Relaxed structures: Si0.25Ge0.75/Si0.9375Ge0.0625 on Si(001)

Each layer is strained to the substrate's lattice, and an alloy is one quasirandom cell.

A superlattice of the two layers (Ge40Si56), relaxed in r2SCAN:
96
Lattice="7.682 0 0 0 7.682 0 0 0 33.4757" pbc="T T T"
Ge 7.674 0.003 0.706
Ge 3.848 3.845 0.689
Ge 7.676 3.839 0.69
Ge 3.85 7.679 0.694
Ge 1.925 0.009 2.147
Ge 1.919 3.833 2.136
Ge 5.764 3.862 2.16
Ge 5.758 7.662 2.179
Ge 1.943 1.926 3.61
Ge 5.74 1.932 3.61
Ge 1.914 5.758 3.573
Si 5.767 5.752 3.582
Si 3.843 1.952 5.025
Ge 3.863 5.728 4.989
Ge 7.659 5.756 5.017
Ge 7.681 1.925 5.058
Ge 3.85 0.016 6.391
Si 3.824 3.826 6.417
Si 0.016 3.856 6.446
Si 7.673 7.667 6.425
Si 1.927 3.848 7.793
Ge 5.753 3.869 7.821
Ge 1.903 7.675 7.814
Ge 5.779 7.651 7.845
Ge 1.918 1.953 9.225
Ge 1.948 5.73 9.246
Ge 5.764 1.924 9.25
Si 5.737 5.754 9.269
Ge 0.001 1.93 10.69
Ge 3.84 1.925 10.685
Si 3.863 5.756 10.655
Ge 7.661 5.752 10.662
Ge 7.674 3.846 12.137
Ge 3.85 3.877 12.102
Ge 3.845 7.645 12.09
Ge 7.679 7.677 12.122
Ge 1.93 3.847 13.558
Ge 5.753 3.868 13.587
Ge 1.931 7.677 13.554
Ge 5.752 7.655 13.576
Ge 1.956 1.919 15.009
Ge 5.727 1.918 15.014
Ge 1.922 5.763 15.005
Si 5.759 5.765 15.002
Ge 0 1.918 16.441
Si 3.842 1.918 16.45
Ge 3.869 5.761 16.43
Ge 7.653 5.764 16.431
Si 3.846 0.019 17.82
Si 3.847 3.82 17.817
Si 7.676 3.843 17.834
Si 7.677 7.679 17.84
Si 5.755 0.004 19.186
Si 1.925 3.843 19.168
Si 5.757 3.837 19.186
Si 1.927 7.68 19.176
Si 1.921 1.925 20.525
Si 5.76 1.92 20.544
Si 1.925 5.757 20.528
Si 5.757 5.762 20.538
Si 0.006 1.926 21.884
Si 3.835 1.925 21.892
Si 0.004 5.757 21.886
Si 3.837 5.757 21.893
Si 0.025 0.004 23.226
Si 3.816 0 23.236
Si 0.001 3.837 23.249
Si 3.839 3.841 23.258
Si 1.916 0.004 24.61
Ge 5.766 0.004 24.61
Si 1.916 3.838 24.611
Si 5.766 3.837 24.611
Si 1.92 1.922 25.976
Si 5.762 1.945 25.998
Si 5.786 5.737 25.977
Si 1.896 5.761 25.955
Si 0.005 1.925 27.343
Si 3.836 1.925 27.344
Si 0.005 5.758 27.342
Ge 3.836 5.758 27.343
Si 0.001 0.001 28.696
Si 3.84 0.025 28.718
Si 0.006 3.841 28.705
Si 3.835 3.817 28.727
Si 1.916 0.007 30.064
Si 5.766 0.005 30.058
Si 1.915 3.835 30.075
Si 5.766 3.837 30.062
Si 1.916 1.918 31.434
Si 5.766 1.919 31.418
Si 1.917 5.765 31.418
Si 5.765 5.763 31.411
Si 3.849 1.919 32.77
Si 7.674 1.917 32.777
Si 3.843 5.764 32.761
Si 7.68 5.766 32.773
